Relaxed point defects in TiLaNaO4 (Cmc21)

Each is one defect in a periodic cell, named by the atoms that it adds and removes. Nearby atoms may have rearranged, and its site needn't be the most stable one. Unless it was free, the lattice is the bulk crystal's, which may come from another functional.

Ti in place of one La atom (La11Na12O48Ti13, charge +1), loosely relaxed in r2SCAN:
84
Lattice="0 0 -10.9419 8.2034 6.1025 -5.4709 8.2034 -6.1025 -5.4709" pbc="T T T"
La 13.57 -1.269 -19.155
O 13.768 1.029 -18.876
O 12.264 -2.997 -17.721
O 10.879 1.105 -16.601
La 13.765 1.286 -16.536
Na 11.043 -1.213 -16.422
Ti 10.928 2.924 -16.423
O 13.781 -1.003 -16.272
La 8.209 1.183 -16.277
O 8.224 -1.079 -15.887
O 9.568 -3.032 -14.972
O 9.559 2.847 -14.979
O 12.31 2.818 -15.001
O 6.878 2.865 -15.019
O 6.876 -3.011 -14.942
O 4.992 -1.065 -14.029
O 11.404 -1.06 -14.025
Ti 8.195 -1.661 -13.901
O 8.199 5.117 -13.9
La 13.832 -1.256 -13.809
Na 8.219 -4.836 -13.734
Ti 5.379 -2.788 -13.724
Ti 11.028 -2.786 -13.722
Na 5.468 1.144 -13.693
Na 11.007 1.169 -13.688
Ti 8.204 3.378 -13.729
O 8.16 0.084 -13.482
O 13.897 1.035 -13.396
O 6.928 -2.394 -12.497
O 9.455 -2.382 -12.524
O 6.857 3.103 -12.373
O 9.523 3.132 -12.34
O 4.162 -2.926 -12.235
O 12.208 -2.923 -12.202
O 8.208 -4.713 -11.348
O 5.549 1.035 -11.22
O 10.824 1.044 -11.228
La 8.211 1.169 -11.216
Ti 8.207 -2.879 -11.031
Ti 5.484 2.828 -10.979
Ti 10.924 2.84 -10.977
Na 5.4 -1.223 -10.857
Na 10.992 -1.21 -10.854
La 2.649 1.276 -10.938
La 13.773 1.269 -10.949
Na 8.204 4.821 -10.899
O 2.74 -0.996 -10.625
O 13.665 -0.996 -10.623
O 8.212 -0.928 -10.432
O 6.819 -3.096 -9.669
O 9.622 -3.094 -9.694
O 4.146 2.765 -9.555
O 6.867 2.787 -9.587
O 12.297 2.764 -9.592
O 9.579 2.788 -9.547
O 8.203 4.915 -8.436
O 5.36 -1.137 -8.337
O 11.033 -1.138 -8.332
Ti 5.473 -3.007 -8.241
Ti 10.943 -3.016 -8.241
La 2.833 -1.269 -8.218
La 8.214 -1.241 -8.21
Ti 8.205 2.99 -8.222
Na 8.204 -4.862 -8.123
Na 5.487 1.218 -8.123
Na 10.946 1.224 -8.125
O 2.629 1.025 -7.928
O 8.196 1.007 -7.748
O 4.12 -3.01 -6.811
O 6.853 -2.82 -6.799
O 9.539 -2.84 -6.82
O 6.793 3.219 -6.84
O 9.58 3.223 -6.805
O 5.517 1.107 -5.657
La 2.658 1.275 -5.584
O 8.19 -4.919 -5.513
Ti 8.208 -3.043 -5.501
Na 5.343 -1.22 -5.485
Ti 5.475 2.929 -5.486
Na 8.2 4.863 -5.5
O 2.645 -1.017 -5.32
O 4.129 2.811 -4.024
La 2.574 -1.255 -2.848
O 2.506 1.036 -2.45
